Relaxed structures from a DFT study of these cases:
- Al vacancy in CuAl (C2/m)
- Cu vacancy in CuAl (C2/m)
- Cu on Al's site in CuAl (C2/m)
- interstitial Cu in CuAl (C2/m)
- interstitial Al in CuAl (C2/m)
- Al on Cu's site in CuAl (C2/m)

They can include metastable forms and reference structures, such as a clean host or a free molecule. Learned potentials proposed many of the starting structures, and made any amorphous part.

A periodic cell (Al119Cu121), relaxed in r2SCAN:
240
Lattice="-8.0556 -12.1939 -5.623 -8.0556 12.1939 -5.623 15.8991 0 -5.6252" pbc="T T T"
Cu -0.209 0 -16.867
Cu -2.411 0 -15.587
Al -0.157 0 -14.274
Al -2.175 -2.032 -14.062
Al -2.175 2.032 -14.062
Al -4.196 0 -13.855
Al 1.799 -2.033 -13.844
Al 1.799 2.033 -13.844
Cu 5.696 -8.13 -12.597
Cu -0.291 -6.098 -12.596
Cu 5.697 -4.066 -12.598
Cu -0.292 -2.033 -12.598
Cu -6.279 0 -12.599
Cu 5.698 0 -12.6
Cu -0.292 2.033 -12.598
Cu 5.697 4.066 -12.598
Cu -0.291 6.098 -12.596
Cu 5.696 8.13 -12.597
Cu 4.049 -6.095 -12.533
Cu -1.939 -4.064 -12.532
Cu -7.925 -2.033 -12.53
Cu 4.051 -2.032 -12.53
Cu -1.94 0 -12.531
Cu -7.925 2.033 -12.53
Cu 4.051 2.032 -12.53
Cu -1.939 4.064 -12.532
Cu 4.049 6.095 -12.533
Al 6.392 -10.162 -11.279
Al 0.405 -8.132 -11.276
Al 6.391 -6.097 -11.274
Al 0.402 -4.066 -11.272
Al -5.585 -2.032 -11.271
Al 6.39 -2.033 -11.273
Al -11.573 0 -11.272
Al 0.401 0 -11.27
Al -5.585 2.032 -11.271
Al 6.39 2.033 -11.273
Al 0.402 4.066 -11.272
Al 6.391 6.097 -11.274
Al 0.405 8.132 -11.276
Al 6.392 10.162 -11.279
Al 3.311 -8.133 -11.225
Al -2.681 -6.097 -11.224
Cu 1.856 -6.099 -11.248
Cu -4.134 -4.065 -11.247
Al 3.308 -4.065 -11.221
Cu 7.843 -4.064 -11.245
Cu -10.122 -2.033 -11.247
Al -2.682 -2.032 -11.223
Cu 1.854 -2.033 -11.247
Al -8.668 0 -11.224
Cu -4.134 0 -11.247
Al 3.305 0 -11.222
Cu -10.122 2.033 -11.247
Al -2.682 2.032 -11.223
Cu 1.854 2.033 -11.247
Cu -4.134 4.065 -11.247
Al 3.308 4.065 -11.221
Cu 7.843 4.064 -11.245
Al -2.681 6.097 -11.224
Cu 1.856 6.099 -11.248
Al 3.311 8.133 -11.225
Cu 5.649 -8.131 -9.965
Cu -0.34 -6.098 -9.964
Cu -6.329 -4.064 -9.962
Cu 5.65 -4.064 -9.961
Cu -12.319 -2.032 -9.965
Cu -0.343 -2.033 -9.964
Cu -6.328 0 -9.963
Cu 5.642 0 -9.967
Cu -12.319 2.032 -9.965
Cu -0.343 2.033 -9.964
Cu -6.329 4.064 -9.962
Cu 5.65 4.064 -9.961
Cu -0.34 6.098 -9.964
Cu 5.649 8.131 -9.965
Cu 4.001 -10.176 -9.908
Cu -1.987 -8.13 -9.899
Cu 4.002 -6.1 -9.898
Cu -1.989 -4.065 -9.896
Cu -7.976 -2.033 -9.896
Cu 3.999 -2.033 -9.895
Cu -13.965 0 -9.894
Cu -1.989 0 -9.895
Cu -7.976 2.033 -9.896
Cu 3.999 2.033 -9.895
Cu -1.989 4.065 -9.896
Cu 4.002 6.1 -9.898
Cu -1.987 8.13 -9.899
Cu 4.001 10.176 -9.908
Al 1.913 -10.162 -8.654
Al -4.078 -8.129 -8.652
Al 7.9 -8.128 -8.653
Al 1.912 -6.096 -8.65
Al -10.066 -2.033 -8.65
Al 7.896 0 -8.668
Al -10.066 2.033 -8.65
Al 1.912 6.096 -8.65
Al -4.078 8.129 -8.652
Al 7.9 8.128 -8.653
Al 1.913 10.162 -8.654
Al -10.065 -6.105 -8.648
Al -4.078 -4.063 -8.648
Al 7.916 -4.04 -8.644
Al 1.908 -2.032 -8.649
Al -4.072 0 -8.639
Al 1.908 2.032 -8.649
Al 7.916 4.04 -8.644
Al -4.078 4.063 -8.648
Al -10.065 6.105 -8.648
Al -0.105 -8.13 -8.437
Al -6.102 -6.1 -8.432
Al 5.889 -6.094 -8.439
Al -12.083 -4.064 -8.434
Al -0.107 -4.064 -8.434
Al -6.093 -2.032 -8.432
Al 5.885 -2.03 -8.435
Al -12.083 0 -8.434
Al -0.11 0 -8.432
Al -6.093 2.032 -8.432
Al 5.885 2.03 -8.435
Al -12.083 4.064 -8.434
Al -0.107 4.064 -8.434
Al -6.102 6.1 -8.432
Al 5.889 6.094 -8.439
Al -0.105 8.13 -8.437
Al -2.121 -10.162 -8.222
Al -8.128 -8.154 -8.227
Al 3.866 -8.131 -8.223
Al -2.124 -6.097 -8.221
Al 9.853 -6.089 -8.223
Al -8.113 -4.066 -8.218
Al 3.866 -4.065 -8.219
Al -2.125 -2.032 -8.217
Al 9.904 -1.939 -8.206
Al -8.111 0 -8.22
Al 3.865 0 -8.217
Al 9.904 1.939 -8.206
Al -2.125 2.032 -8.217
Al -8.113 4.066 -8.218
Al 3.866 4.065 -8.219
Al -2.124 6.097 -8.221
Al 9.853 6.089 -8.223
Al 3.866 8.131 -8.223
Al -8.128 8.154 -8.227
Al -2.121 10.162 -8.222
Cu -4.211 -10.161 -6.976
Cu 1.777 -8.129 -6.975
Cu -4.214 -6.094 -6.973
Cu 1.775 -4.064 -6.973
Cu -4.213 -2.018 -6.963
Cu 7.778 -2.029 -6.986
Cu 1.774 0 -6.972
Cu 13.751 0 -6.951
Cu -4.213 2.018 -6.963
Cu 7.778 2.029 -6.986
Cu 1.775 4.064 -6.973
Cu -4.214 6.094 -6.973
Cu 1.777 8.129 -6.975
Cu -4.211 10.161 -6.976
Cu -5.862 -8.13 -6.91
Cu 0.128 -6.096 -6.908
Cu -5.861 -4.063 -6.907
Cu 6.119 -4.064 -6.91
Cu 0.127 -2.031 -6.902
Cu 12.122 -2.05 -6.908
Cu -5.857 0 -6.907
Cu 6.122 0 -6.908
Cu 0.127 2.031 -6.902
Cu 12.122 2.05 -6.908
Cu -5.861 4.063 -6.907
Cu 6.119 4.064 -6.91
Cu 0.128 6.096 -6.908
Cu -5.862 8.13 -6.91
Al -3.52 -8.129 -5.65
Al 8.466 0 -5.656
Al 11.38 0 -5.717
Al -3.52 8.129 -5.65
Al -6.602 -10.161 -5.598
Cu -8.055 -8.13 -5.626
Al -0.614 -8.128 -5.6
Al -6.603 -6.097 -5.597
Cu -2.068 -6.095 -5.623
Al 2.469 -6.097 -5.647
Al -3.523 -4.061 -5.646
Al -0.617 -4.062 -5.596
Cu 3.922 -4.064 -5.624
Al -6.605 -2.032 -5.593
Cu -2.071 -2.03 -5.625
Al 2.467 -2.032 -5.645
Al 5.376 -2.032 -5.603
Cu 9.914 -2.03 -5.623
Cu -8.058 0 -5.627
Al -0.622 0 -5.592
Cu 3.922 0 -5.624
Al -6.605 2.032 -5.593
Cu -2.071 2.03 -5.625
Al 2.467 2.032 -5.645
Al 5.376 2.032 -5.603
Cu 9.914 2.03 -5.623
Al -3.523 4.061 -5.646
Al -0.617 4.062 -5.596
Cu 3.922 4.064 -5.624
Al -6.603 6.097 -5.597
Cu -2.068 6.095 -5.623
Al 2.469 6.097 -5.647
Cu -8.055 8.13 -5.626
Al -0.614 8.128 -5.6
Al -6.602 10.161 -5.598
Al -3.536 0 -5.531
Cu -5.909 -8.128 -4.273
Cu -4.261 -6.099 -4.338
Cu 0.078 -6.096 -4.275
Cu -5.908 -4.064 -4.274
Cu 1.724 -4.064 -4.338
Cu -4.278 -2.05 -4.34
Cu 0.065 -2.029 -4.262
Cu 7.717 -2.031 -4.346
Cu -5.908 0 -4.297
Cu 1.721 0 -4.34
Cu 6.07 0 -4.276
Cu -4.278 2.05 -4.34
Cu 0.065 2.029 -4.262
Cu 7.717 2.031 -4.346
Cu -5.908 4.064 -4.274
Cu 1.724 4.064 -4.338
Cu -4.261 6.099 -4.338
Cu 0.078 6.096 -4.275
Cu -5.909 8.128 -4.273
Al -2.06 -1.939 -3.042
Al 3.978 0 -3.031
Al -2.06 1.939 -3.042
Al -4.028 -4.059 -2.811
Al 1.959 -2.03 -2.813
Cu -4.028 0 -2.811
Al 7.953 0 -2.816
Al 1.959 2.03 -2.813
Al -4.028 4.059 -2.811
Al -0.053 0 -2.58
Cu 2.202 0 -1.281

A periodic cell (Al119Cu121), relaxed in r2SCAN:
240
Lattice="-8.0556 -12.1939 -5.623 -8.0556 12.1939 -5.623 15.8991 0 -5.6252" pbc="T T T"
Cu -2.4 -0.009 -15.587
Al -0.151 0.006 -14.276
Al -2.153 -2.032 -14.08
Al -2.173 2.033 -14.058
Al -4.188 -0.003 -13.852
Al 1.799 -2.032 -13.845
Al 1.801 2.037 -13.842
Cu 5.699 -8.124 -12.593
Cu -0.289 -6.098 -12.597
Cu 5.699 -4.063 -12.598
Cu -0.289 -2.032 -12.598
Cu -6.278 0.001 -12.602
Cu 5.699 -0.001 -12.598
Cu -0.289 2.034 -12.597
Cu 5.699 4.06 -12.593
Cu -0.289 6.098 -12.598
Cu 4.051 -6.096 -12.53
Cu -1.936 -4.064 -12.535
Cu -7.927 -2.032 -12.534
Cu 4.051 -2.032 -12.529
Cu -1.936 0 -12.535
Cu -7.928 2.033 -12.532
Cu 4.051 2.031 -12.53
Cu -1.94 4.065 -12.533
Cu 4.045 6.098 -12.548
Cu 5.679 8.082 -12.541
Al 6.398 10.162 -11.377
Al 6.4 -10.149 -11.258
Al 0.403 -8.131 -11.272
Al 6.393 -6.093 -11.27
Cu -4.132 -4.064 -11.254
Al 0.402 -4.065 -11.271
Al -5.584 -2.032 -11.276
Al 6.393 -2.032 -11.271
Al -11.581 0.001 -11.276
Cu -4.132 -0.001 -11.254
Al 0.402 0 -11.271
Al -5.586 2.033 -11.273
Al 6.393 2.029 -11.27
Al 0.403 4.066 -11.272
Al 6.4 6.085 -11.258
Al 0.403 8.129 -11.274
Al 3.31 -8.131 -11.224
Al -2.682 -6.097 -11.225
Cu 1.856 -6.098 -11.245
Al 3.307 -4.065 -11.22
Cu -10.125 -2.032 -11.249
Al -2.677 -2.032 -11.231
Cu 1.854 -2.032 -11.246
Al -8.673 0 -11.225
Al 3.307 0 -11.22
Cu -10.125 2.033 -11.247
Al -2.682 2.033 -11.225
Cu 1.856 2.034 -11.245
Cu -4.136 4.067 -11.245
Al 3.31 4.066 -11.224
Al -2.682 6.097 -11.223
Cu 1.857 6.099 -11.25
Al 3.308 8.129 -11.244
Cu 5.649 -8.126 -9.959
Cu -0.341 -6.097 -9.964
Cu -6.331 -4.065 -9.97
Cu 5.648 -4.063 -9.962
Cu -12.32 -2.032 -9.966
Cu -0.341 -2.032 -9.96
Cu -6.331 0.001 -9.97
Cu 5.648 -0.002 -9.962
Cu -12.317 2.033 -9.961
Cu -0.341 2.033 -9.964
Cu -6.331 4.066 -9.96
Cu 5.649 4.061 -9.959
Cu -0.341 6.097 -9.964
Cu 5.656 8.139 -9.964
Cu 4.004 -10.165 -9.903
Cu -1.989 -8.129 -9.897
Cu 4.001 -6.097 -9.894
Cu -1.988 -4.065 -9.898
Cu -7.979 -2.032 -9.899
Cu 4 -2.032 -9.893
Cu -13.963 0 -9.898
Cu -1.988 0.001 -9.898
Cu -7.978 2.032 -9.896
Cu 4.001 2.032 -9.894
Cu -1.989 4.065 -9.897
Cu 4.004 6.1 -9.903
Cu -1.989 8.13 -9.897
Cu 4.006 10.162 -9.905
Al 1.913 -10.162 -8.654
Al -4.082 -8.135 -8.652
Al -4.08 -4.064 -8.656
Al 7.906 -4.058 -8.651
Al -10.067 -2.032 -8.65
Al -4.08 -0.001 -8.656
Al 7.906 -0.007 -8.651
Al -4.082 4.071 -8.652
Al 1.913 6.097 -8.654
Al -4.081 8.126 -8.652
Al 7.904 8.123 -8.653
Al 1.914 10.162 -8.655
Al 7.907 -8.121 -8.647
Al -10.066 -6.095 -8.649
Al 1.91 -6.097 -8.648
Al 1.91 -2.032 -8.647
Al -10.066 2.03 -8.649
Al 1.91 2.032 -8.648
Al 7.907 4.056 -8.647
Al -10.05 6.094 -8.635
Al -0.107 -8.128 -8.435
Al -6.096 -6.096 -8.435
Al 5.885 -6.094 -8.435
Al -12.084 -4.063 -8.434
Al -0.11 -4.066 -8.432
Al -6.098 -2.032 -8.439
Al 5.883 -2.032 -8.434
Al -12.084 -0.001 -8.434
Al -0.11 0.002 -8.432
Al -6.096 2.031 -8.435
Al 5.885 2.029 -8.435
Al -12.081 4.066 -8.433
Al -0.107 4.064 -8.435
Al -6.124 6.106 -8.42
Al 5.883 6.097 -8.435
Al -0.106 8.129 -8.437
Al -2.125 -10.163 -8.22
Al -8.114 -8.125 -8.219
Al 3.865 -8.129 -8.218
Al -2.126 -6.099 -8.221
Al 9.865 -6.071 -8.218
Al -8.111 -4.064 -8.219
Al 3.864 -4.066 -8.216
Al -2.122 -2.032 -8.216
Al 9.88 -2.032 -8.214
Al -8.111 -0.001 -8.219
Al 3.864 0.001 -8.216
Al -2.126 2.034 -8.221
Al 9.865 2.006 -8.218
Al -8.114 4.061 -8.219
Al 3.865 4.064 -8.218
Al -2.125 6.098 -8.22
Al 9.857 6.093 -8.219
Al 3.868 8.132 -8.229
Al -8.194 8.238 -8.246
Al -2.126 10.162 -8.222
Cu -4.219 -10.161 -6.975
Cu 1.775 -8.128 -6.974
Cu -4.215 -6.099 -6.973
Cu 1.772 -4.064 -6.967
Cu -4.213 -2.032 -6.989
Cu 7.769 -2.032 -6.979
Cu 1.772 -0.001 -6.967
Cu -4.215 2.034 -6.973
Cu 7.767 2.031 -6.975
Cu 1.775 4.063 -6.974
Cu -4.219 6.096 -6.975
Cu 1.778 8.129 -6.979
Cu -4.218 10.162 -6.977
Cu -5.862 -8.128 -6.908
Cu 0.126 -6.095 -6.904
Cu -5.859 -4.063 -6.904
Cu 6.118 -4.063 -6.906
Cu 0.123 -2.032 -6.911
Cu 12.104 -2.032 -6.891
Cu -5.859 -0.002 -6.904
Cu 6.118 -0.001 -6.906
Cu 13.735 0.047 -6.918
Cu 0.126 2.03 -6.904
Cu 12.101 2.032 -6.925
Cu -5.862 4.064 -6.908
Cu 6.116 4.065 -6.91
Cu 0.128 6.097 -6.909
Cu -5.877 8.132 -6.921
Al -3.513 -4.061 -5.669
Al -3.513 -0.003 -5.669
Al 8.459 0 -5.651
Al 2.47 6.096 -5.65
Al -3.526 8.129 -5.653
Al -6.6 -10.16 -5.592
Cu -8.051 -8.121 -5.618
Al -3.524 -8.126 -5.644
Al -0.616 -8.129 -5.598
Al -6.592 -6.092 -5.59
Cu -2.068 -6.099 -5.624
Al 2.465 -6.095 -5.639
Cu -8.052 -4.064 -5.62
Al -0.626 -4.059 -5.587
Cu 3.919 -4.064 -5.622
Al -6.604 -2.032 -5.592
Cu -2.071 -2.032 -5.613
Al 2.459 -2.032 -5.636
Al 5.37 -2.032 -5.599
Cu 9.91 -2.032 -5.625
Cu -8.052 0 -5.62
Al -0.626 -0.006 -5.587
Cu 3.919 0 -5.622
Al 11.364 0 -5.621
Al -6.592 2.027 -5.59
Cu -2.068 2.035 -5.624
Al 2.465 2.03 -5.639
Al 5.373 2.032 -5.6
Cu 9.912 2.03 -5.627
Cu -8.051 4.056 -5.618
Al -3.524 4.062 -5.644
Al -0.616 4.065 -5.598
Cu 3.92 4.062 -5.622
Al -6.6 6.095 -5.592
Cu -2.069 6.097 -5.624
Cu -8.052 8.125 -5.626
Al -0.617 8.129 -5.602
Al -6.607 10.162 -5.601
Cu -4.286 -2.032 -4.388
Cu -5.904 -8.124 -4.272
Cu -4.247 -6.084 -4.322
Cu 0.075 -6.092 -4.276
Cu -5.893 -4.064 -4.259
Cu 1.72 -4.072 -4.323
Cu 0.086 -2.032 -4.304
Cu 7.715 -2.032 -4.343
Cu -5.893 0 -4.259
Cu 1.72 0.007 -4.323
Cu 6.067 0 -4.274
Cu -4.247 2.019 -4.322
Cu 0.075 2.027 -4.276
Cu 7.715 2.032 -4.341
Cu -5.904 4.059 -4.272
Cu 1.724 4.064 -4.337
Cu -4.261 6.096 -4.338
Cu 0.078 6.098 -4.273
Cu -5.907 8.129 -4.275
Cu -2.006 -2.032 -2.95
Al 3.974 0.003 -3.029
Al -1.994 2.035 -3.012
Al -3.919 -3.992 -2.866
Al -3.919 -0.073 -2.866
Al 1.953 -2.032 -2.818
Al 7.949 0 -2.814
Al 1.932 2.023 -2.797
Al -4.025 4.063 -2.81
Al -0.138 -0.109 -2.623
Cu 2.179 -0.003 -1.298
Cu 0.004 0.004 -0.003

A periodic cell (Al119Cu121), relaxed in r2SCAN:
240
Lattice="-8.0556 -12.1939 -5.623 -8.0556 12.1939 -5.623 15.8991 0 -5.6252" pbc="T T T"
Cu -2.419 0.02 -15.599
Al -0.15 0.015 -14.295
Al -2.09 -2.032 -14.182
Al -2.174 2.033 -14.067
Al 1.795 -2.032 -13.851
Al -4.182 -0.019 -13.854
Al 1.802 2.034 -13.846
Cu 5.698 -8.127 -12.597
Cu -0.291 -6.098 -12.602
Cu -1.934 -4.058 -12.56
Cu 5.699 -4.063 -12.601
Cu -0.296 -2.032 -12.606
Cu -6.275 0 -12.604
Cu -1.934 -0.006 -12.56
Cu 5.699 -0.002 -12.601
Cu -0.291 2.033 -12.602
Cu 5.698 4.063 -12.597
Cu -0.294 6.096 -12.598
Cu 5.691 8.137 -12.573
Cu 4.053 -6.096 -12.531
Cu -7.923 -2.032 -12.532
Cu 4.053 -2.032 -12.529
Cu -7.927 2.033 -12.531
Cu 4.053 2.031 -12.531
Cu -1.941 4.064 -12.534
Cu 4.045 6.093 -12.532
Al 6.387 -10.159 -11.278
Al 0.399 -8.128 -11.273
Al 6.393 -6.094 -11.273
Cu -4.127 -4.061 -11.259
Al 0.397 -4.064 -11.278
Al -5.581 -2.032 -11.278
Al -2.669 -2.032 -11.263
Cu 1.852 -2.032 -11.252
Al 6.394 -2.032 -11.273
Al -11.573 0.001 -11.271
Cu -4.127 -0.003 -11.259
Al 0.397 0 -11.278
Al -5.583 2.031 -11.275
Al 6.393 2.03 -11.273
Al 0.399 4.064 -11.273
Al 6.387 6.095 -11.278
Al 0.399 8.128 -11.272
Cu 7.839 -12.168 -11.241
Al 3.304 -8.127 -11.224
Al -2.676 -6.092 -11.23
Cu 1.854 -6.096 -11.249
Al 3.305 -4.064 -11.224
Cu -10.12 -2.032 -11.246
Al -8.668 0 -11.223
Al 3.305 -0.001 -11.224
Cu -10.12 2.033 -11.246
Al -2.676 2.027 -11.23
Cu 1.854 2.031 -11.249
Cu -4.134 4.063 -11.247
Al 3.304 4.062 -11.224
Al -2.684 6.096 -11.221
Cu 1.851 6.098 -11.247
Al 3.311 8.129 -11.222
Cu 7.839 8.103 -11.241
Cu 6.389 10.162 -11.2
Cu 5.647 -8.124 -9.965
Cu -0.341 -6.095 -9.964
Cu -6.325 -4.063 -9.969
Cu 5.646 -4.063 -9.966
Cu -12.329 -2.032 -9.976
Cu -0.343 -2.032 -9.972
Cu -6.325 -0.001 -9.969
Cu 5.646 -0.002 -9.966
Cu -12.312 2.034 -9.961
Cu -0.341 2.03 -9.964
Cu -6.328 4.065 -9.961
Cu 5.647 4.059 -9.965
Cu -0.344 6.095 -9.963
Cu 5.637 8.109 -9.976
Cu 3.995 -10.154 -9.9
Cu -1.988 -8.126 -9.898
Cu 3.999 -6.095 -9.897
Cu -1.987 -4.06 -9.905
Cu -7.975 -2.032 -9.896
Cu 3.997 -2.032 -9.896
Cu -13.957 -0.005 -9.904
Cu -1.987 -0.005 -9.905
Cu -7.974 2.032 -9.897
Cu 3.999 2.03 -9.897
Cu -1.988 4.061 -9.898
Cu 3.995 6.09 -9.9
Cu -1.992 8.129 -9.894
Cu 3.997 10.162 -9.911
Al 1.912 -10.165 -8.651
Al 7.9 -8.126 -8.652
Al 1.909 -6.095 -8.65
Al -4.075 -4.062 -8.656
Al 7.899 -4.062 -8.65
Al -10.068 -2.032 -8.654
Al -4.075 -0.002 -8.656
Al 7.899 -0.002 -8.65
Al 1.909 2.03 -8.65
Al 7.9 4.062 -8.652
Al 1.912 6.1 -8.651
Al 7.906 8.114 -8.672
Al 1.911 10.162 -8.659
Al -4.077 -8.129 -8.65
Al -10.063 -6.096 -8.65
Al 1.905 -2.032 -8.649
Al -10.063 2.031 -8.65
Al -4.077 4.065 -8.65
Al -10.065 6.108 -8.641
Al -4.083 8.132 -8.645
Al -0.106 -8.128 -8.436
Al -6.092 -6.095 -8.436
Al 5.88 -6.094 -8.436
Al -12.084 -4.062 -8.435
Al -0.109 -4.061 -8.435
Al -6.091 -2.032 -8.437
Al 5.88 -2.032 -8.435
Al -12.084 -0.003 -8.435
Al -0.109 -0.004 -8.435
Al -6.092 2.031 -8.436
Al 5.88 2.03 -8.436
Al -12.081 4.065 -8.435
Al -0.106 4.064 -8.436
Al -6.098 6.101 -8.427
Al 5.882 6.096 -8.444
Al -0.106 8.129 -8.436
Al -2.124 -10.162 -8.219
Al -8.112 -8.129 -8.219
Al 3.863 -8.13 -8.222
Al -2.123 -6.094 -8.221
Al 9.854 -6.094 -8.219
Al -8.108 -4.062 -8.22
Al 3.863 -4.064 -8.219
Al -2.121 -2.032 -8.22
Al 9.859 -2.032 -8.212
Al -8.108 -0.002 -8.22
Al 3.863 -0.001 -8.219
Al -2.123 2.029 -8.221
Al 9.854 2.029 -8.219
Al -8.112 4.064 -8.219
Al 3.863 4.065 -8.222
Al -2.124 6.097 -8.219
Al 9.858 6.095 -8.223
Al -8.115 8.134 -8.192
Al 3.873 8.148 -8.231
Al -2.125 10.162 -8.216
Cu -4.212 -10.159 -6.971
Cu 1.775 -8.128 -6.973
Cu -4.211 -6.094 -6.974
Cu 1.773 -4.063 -6.972
Cu -4.208 -2.032 -6.974
Cu 7.761 -2.032 -6.975
Cu 1.773 -0.001 -6.972
Cu -4.211 2.03 -6.974
Cu 7.761 2.033 -6.975
Cu 1.775 4.064 -6.973
Cu -4.212 6.095 -6.971
Cu 1.78 8.129 -6.981
Cu -4.215 10.162 -6.968
Cu -5.859 -8.128 -6.906
Cu 0.127 -6.095 -6.906
Cu -5.856 -4.063 -6.905
Cu 6.114 -4.064 -6.905
Cu 0.125 -2.032 -6.897
Cu 12.102 -2.032 -6.886
Cu -5.856 -0.001 -6.905
Cu 6.114 0 -6.905
Cu 13.747 -0.008 -6.95
Cu 0.127 2.03 -6.906
Cu 12.101 2.036 -6.909
Cu -5.859 4.064 -6.906
Cu 6.115 4.065 -6.911
Cu 0.129 6.096 -6.908
Cu -5.859 8.138 -6.892
Al 2.473 6.099 -5.652
Al -6.6 -10.162 -5.593
Cu -8.055 -8.128 -5.622
Al -3.518 -8.127 -5.648
Al -0.612 -8.127 -5.597
Al -6.6 -6.095 -5.597
Cu -2.067 -6.096 -5.62
Al 2.466 -6.096 -5.645
Cu -8.053 -4.064 -5.622
Al -3.519 -4.062 -5.643
Al -0.616 -4.063 -5.591
Cu 3.917 -4.064 -5.62
Al -6.598 -2.032 -5.596
Cu -2.069 -2.032 -5.601
Al 2.462 -2.032 -5.638
Al 5.369 -2.032 -5.597
Cu 9.9 -2.032 -5.623
Cu -8.053 -0.001 -5.622
Al -3.519 -0.002 -5.643
Al -0.616 -0.001 -5.591
Cu 3.917 0 -5.62
Al 8.455 0.001 -5.649
Al 11.367 0 -5.599
Al -6.6 2.031 -5.597
Cu -2.067 2.031 -5.62
Al 2.466 2.032 -5.645
Al 5.372 2.033 -5.598
Cu 9.906 2.032 -5.624
Cu -8.055 4.063 -5.622
Al -3.518 4.062 -5.648
Al -0.612 4.063 -5.597
Cu 3.922 4.066 -5.624
Al -6.6 6.097 -5.593
Cu -2.064 6.096 -5.623
Al -3.517 8.129 -5.648
Al -0.613 8.129 -5.6
Al -6.708 10.162 -5.59
Cu -5.908 -8.128 -4.273
Cu -4.262 -6.095 -4.336
Cu 0.078 -6.095 -4.268
Cu -5.906 -4.064 -4.266
Cu 1.72 -4.065 -4.332
Cu -4.258 -2.032 -4.331
Cu 0.074 -2.032 -4.263
Cu 7.708 -2.032 -4.341
Cu -5.906 -0.001 -4.266
Cu 1.72 0 -4.332
Cu 6.063 0.001 -4.271
Cu -4.262 2.031 -4.336
Cu 0.078 2.031 -4.268
Cu 7.711 2.034 -4.34
Cu -5.908 4.063 -4.273
Cu 1.728 4.065 -4.338
Cu -4.257 6.095 -4.338
Cu 0.082 6.098 -4.274
Cu -5.901 8.134 -4.281
Al 3.973 -0.002 -3.022
Al -2.01 2.022 -3.018
Al -1.982 -2.032 -2.947
Al -4.015 -4.057 -2.805
Al 1.952 -2.032 -2.798
Al -4.015 -0.008 -2.805
Al 7.95 0 -2.813
Al 1.958 2.028 -2.804
Al -4.026 4.064 -2.812
Al -0.059 -0.004 -2.569
Cu 2.197 -0.009 -1.269
